Relaxed crystal structures

Mg3WN4 (Fmm2), relaxed in r2SCAN+rVV10:
{"group": "Fmm2", "cell": {"a": 6.173, "b": 8.527, "c": 6.26}, "sites": [["Mg", "4a", 0, 0, 0], ["Mg", "8b", 0.25, 0.25, 0.244], ["W", "4a", 0, 0, 0.5385], ["N", "8c", 0, 0.2269, 0.4827], ["N", "8d", 0.2363, 0, 0.7291]]}

Mg3TaON3 (Cm), relaxed in r2SCAN+rVV10:
{"group": "Cm", "cell": {"a": 6.037, "b": 6.038, "c": 5.349, "beta": 124.3}, "sites": [["Ta", "2a", 0.042, 0, 0.04], ["Mg", "2a", 0.5147, 0, -0.0006], ["Mg", "4b", 0.5215, 0.2502, 0.5147], ["N", "4b", 0.2644, 0.2486, 0.0064], ["N", "2a", 0.2518, 0, 0.4768], ["O", "2a", 0.7796, 0, 0.5331]]}

Mg3NbON3 (Cm), relaxed in r2SCAN+rVV10:
{"group": "Cm", "cell": {"a": 6.077, "b": 6.08, "c": 5.341, "beta": 124.57}, "sites": [["Nb", "2a", 0.042, 0, 0.04], ["Mg", "2a", 0.5081, 0, 0.0063], ["Mg", "4b", 0.5097, 0.2505, 0.5133], ["N", "4b", 0.2474, 0.2461, 0.004], ["N", "2a", 0.2388, 0, 0.4758], ["O", "2a", 0.7613, 0, 0.522]]}

Mg7TaO5N3 (P4mm), relaxed in r2SCAN+rVV10:
{"group": "P4mm", "cell": {"a": 4.236, "c": 8.603}, "sites": [["Mg", "1a", 0, 0, 0], ["Mg", "1a", 0, 0, 0.497], ["Mg", "1b", 0.5, 0.5, 0.4975], ["Mg", "2c", 0.5, 0, 0.254], ["Mg", "2c", 0.5, 0, 0.7379], ["Ta", "1b", 0.5, 0.5, 0.9816], ["O", "1a", 0, 0, 0.256], ["O", "1a", 0, 0, 0.7372], ["O", "1b", 0.5, 0.5, 0.2502], ["O", "2c", 0.5, 0, 0.4956], ["N", "1b", 0.5, 0.5, 0.7574], ["N", "2c", 0.5, 0, 0.0018]]}

Mg3TiO2N2 (Fmm2), relaxed in r2SCAN+rVV10:
{"group": "Fmm2", "cell": {"a": 5.981, "b": 8.605, "c": 5.993}, "sites": [["Mg", "4a", 0, 0, 0], ["Mg", "8b", 0.25, 0.25, 0.2485], ["Ti", "4a", 0, 0, 0.5249], ["O", "8c", 0, 0.238, 0.4954], ["N", "8d", 0.2424, 0, 0.7374]]}

Mg2NbN3 (Cc), relaxed in r2SCAN+rVV10:
{"group": "Cc", "cell": {"a": 5.379, "b": 9.245, "c": 5.36, "beta": 109.8}, "sites": [["Nb", "4a", 0.018, 0.0831, 0.268], ["Mg", "4a", 0.0098, 0.4157, 0.2298], ["Mg", "4a", -0.0009, 0.7457, 0.2296], ["N", "4a", 0.2428, 0.2449, 0.4687], ["N", "4a", 0.2651, 0.5784, 0.4683], ["N", "4a", 0.7335, 0.5761, -0.0224]]}

Mg2TaN3 (Cc), relaxed in r2SCAN+rVV10:
{"group": "Cc", "cell": {"a": 5.376, "b": 9.195, "c": 5.338, "beta": 110.19}, "sites": [["Ta", "4a", 0.014, 0.0848, 0.259], ["Mg", "4a", 0.0084, 0.4166, 0.2332], ["Mg", "4a", 0.001, 0.7457, 0.2334], ["N", "4a", 0.247, 0.2468, 0.4762], ["N", "4a", 0.2691, 0.5772, 0.4738], ["N", "4a", 0.7327, 0.5759, -0.0158]]}

Mg5TaO3N3 (P1), relaxed in r2SCAN:
{"group": "P1", "cell": {"a": 4.259, "b": 4.256, "c": 6.857, "alpha": 89.95, "beta": 108.05, "gamma": 90.01}, "sites": [["Ta", "1a", 0.036, 0.023, 0.026], ["Mg", "1a", 0.5156, 0.5141, 0.0017], ["N", "1a", 0.5084, 0.0111, 0], ["N", "1a", 0.0119, 0.5073, -0.0002], ["N", "1a", 0.1745, 0.0126, 0.3222], ["O", "1a", 0.6884, 0.5128, 0.3494], ["Mg", "1a", 0.6876, 0.0122, 0.3465], ["Mg", "1a", 0.1873, 0.5136, 0.3485], ["Mg", "1a", 0.3471, 0.0123, 0.6664], ["Mg", "1a", 0.8457, 0.5129, 0.6653], ["O", "1a", 0.8491, 0.0116, 0.6733], ["O", "1a", 0.3458, 0.5124, 0.6649]]}

Mg5TaO3N3 (C2/m), relaxed in r2SCAN+rVV10:
{"group": "C2/m", "cell": {"a": 5.257, "b": 9.105, "c": 10.019, "beta": 100.07}, "sites": [["Mg", "2a", 0, 0, 0], ["Ta", "4g", 0, 0.3333, 0], ["N", "4i", 0.3866, 0, 0.1208], ["N", "8j", 0.367, 0.3267, 0.1208], ["Mg", "4i", 0.7546, 0, 0.2561], ["Mg", "8j", 0.7506, 0.3347, 0.256], ["O", "4i", 0.125, 0, 0.3766], ["O", "8j", 0.1267, 0.3336, 0.3791], ["Mg", "2d", 0, 0.5, 0.5], ["Mg", "4h", 0, 0.1677, 0.5]]}

Mg5TaO3N3 (P31m), relaxed in r2SCAN+rVV10:
{"group": "P31m", "cell": {"a": 5.784, "c": 5.194}, "sites": [["Ta", "1a", 0, 0, 0], ["Mg", "2b", "1/3", "2/3", -0.002], ["Mg", "3c", 0.3451, 0, 0.4965], ["O", "1a", 0, 0, 0.3792], ["O", "2b", "1/3", "2/3", 0.3863], ["N", "3c", 0.3148, 0, 0.8907]]}
